Relaxed point defects in TaHf4Ge3 (I4/mcm)

Each is one defect in a periodic cell, named by the atoms that it adds and removes. Nearby atoms may have rearranged, and its site needn't be the most stable one. Unless it was free, the lattice is the bulk crystal's, which may come from another functional.

One Hf vacancy (Ge18Hf23Ta6), relaxed in PBEsol:
47
Lattice="0 10.4203 0 5.2101 -5.2101 7.929 20.8405 0 15.858" pbc="T T T"
Hf 2.294 0.839 2.638
Hf 2.926 6.047 2.629
Ta 5.199 0.032 3.962
Ge 5.209 5.217 3.976
Ge 3.519 1.668 5.292
Hf 6.014 2.929 5.287
Hf 4.439 7.525 5.372
Ta 5.201 0.035 6.6
Ge 5.255 5.267 6.646
Hf 7.965 -0.998 7.929
Ge 6.914 1.628 7.929
Hf 9.628 2.292 7.929
Hf 7.497 4.331 7.929
Ge 8.743 6.803 7.929
Ge 10.368 -0.027 9.234
Ta 10.444 5.191 9.246
Hf 9.616 -2.296 10.585
Hf 12.691 -0.834 10.55
Hf 11.224 2.275 10.563
Ge 8.744 3.554 10.599
Hf 13.369 4.39 10.555
Ge 12.116 6.866 10.575
Ta 15.62 0.032 11.896
Ge 12.121 3.577 13.126
Ge 13.954 -1.656 13.188
Hf 12.714 0.839 13.22
Ge 17.327 1.656 13.212
Hf 14.826 2.914 13.202
Hf 13.346 6.047 13.229
Hf 16.434 7.485 13.224
Ta 15.654 -0.02 14.541
Ge 15.578 5.183 14.554
Ge 17.335 -1.666 15.858
Hf 18.545 0.814 15.858
Hf 16.444 2.915 15.858
Ge 19.183 3.558 15.858
Hf 17.865 6.048 15.858
Hf 20.046 8.135 15.858
Ge 20.885 0.057 17.141
Ta 20.831 5.245 17.187
Hf 20.069 2.315 18.415
Ge 19.149 -3.542 18.495
Hf 21.644 -2.281 18.5
Ge 22.542 3.577 18.59
Ge 20.84 0.007 19.811
Hf 23.111 -0.834 21.166
Hf 23.789 4.39 21.161

One Ta vacancy (Ge18Hf24Ta5), relaxed in PBEsol:
47
Lattice="0 10.4203 0 5.2101 -5.2101 7.929 20.8405 0 15.858" pbc="T T T"
Hf 2.286 0.818 2.65
Hf 2.947 6.043 2.656
Ta 5.21 0 4.043
Ge 3.56 1.65 5.344
Hf 6.04 2.932 5.287
Hf 4.38 7.488 5.287
Ge 6.86 8.77 5.344
Ge 5.21 5.21 6.609
Ta 5.21 0 6.763
Hf 6.043 -2.947 7.916
Hf 8.157 -0.833 7.916
Hf 9.602 2.286 7.922
Hf 7.496 4.392 7.922
Ge 8.768 6.862 7.911
Ge 6.864 1.654 7.972
Ge 10.42 0 9.251
Ta 10.42 5.21 9.251
Hf 9.602 -2.286 10.579
Hf 12.684 -0.833 10.585
Hf 11.239 2.286 10.579
Ge 8.768 3.558 10.59
Hf 13.344 4.392 10.579
Ge 12.072 6.862 10.59
Ge 10.42 0 11.892
Ge 13.98 -1.65 13.157
Hf 12.698 0.83 13.214
Ge 17.28 1.65 13.157
Hf 14.8 2.932 13.214
Hf 13.353 6.04 13.216
Hf 16.461 7.488 13.214
Ta 15.63 0 14.458
Ge 15.63 5.21 14.538
Ge 17.282 -1.652 15.84
Hf 17.894 6.043 15.845
Hf 20.008 8.157 15.845
Hf 18.554 0.818 15.851
Hf 16.449 2.924 15.851
Ge 19.187 3.556 15.901
Ge 20.841 0 17.18
Ge 19.187 -3.556 18.458
Hf 21.673 -2.263 18.514
Hf 20.008 2.263 18.514
Ge 22.495 3.556 18.458
Ta 20.841 5.21 19.667
Ge 20.841 0 19.821
Hf 23.118 -0.83 21.145
Hf 23.773 4.38 21.143

One Ge vacancy (Ge17Hf24Ta6), relaxed in PBEsol:
47
Lattice="0 10.4203 0 5.2101 -5.2101 7.929 20.8405 0 15.858" pbc="T T T"
Hf 2.253 0.807 2.613
Hf 2.926 6.04 2.648
Ge 5.21 5.21 3.991
Ge 3.541 1.669 5.286
Hf 6.033 2.924 5.288
Hf 4.388 7.496 5.288
Ge 6.879 8.751 5.286
Ta 5.21 0 6.612
Ge 5.21 5.21 6.686
Hf 8.136 -0.83 7.924
Ge 6.872 1.672 7.935
Hf 9.591 2.284 7.924
Ge 8.748 6.872 7.935
Hf 6.017 -2.958 7.959
Hf 7.463 4.404 7.959
Ge 10.42 0 9.251
Ta 10.42 5.21 9.251
Hf 13.378 4.404 10.542
Hf 9.591 -2.284 10.577
Hf 12.704 -0.83 10.577
Hf 11.25 2.284 10.577
Ge 8.748 3.548 10.566
Ge 12.092 6.872 10.566
Ta 10.42 5.21 11.889
Ge 13.961 -1.669 13.215
Hf 12.706 0.822 13.217
Ge 17.3 1.669 13.215
Hf 14.808 2.924 13.213
Hf 13.345 6.033 13.213
Hf 16.453 7.496 13.213
Ta 15.63 0 14.541
Ge 15.63 5.21 14.51
Ge 17.303 -1.662 15.864
Hf 18.588 0.807 15.888
Hf 16.46 2.926 15.853
Ge 19.179 3.538 15.864
Hf 17.915 6.04 15.853
Hf 20.034 8.168 15.888
Ta 20.841 5.21 17.18
Ge 19.179 -3.538 18.495
Hf 21.647 -2.253 18.471
Hf 20.034 2.253 18.471
Ge 22.502 3.538 18.495
Ge 20.841 0 19.744
Ta 20.841 5.21 19.818
Hf 23.126 -0.822 21.142
Hf 23.765 4.388 21.146
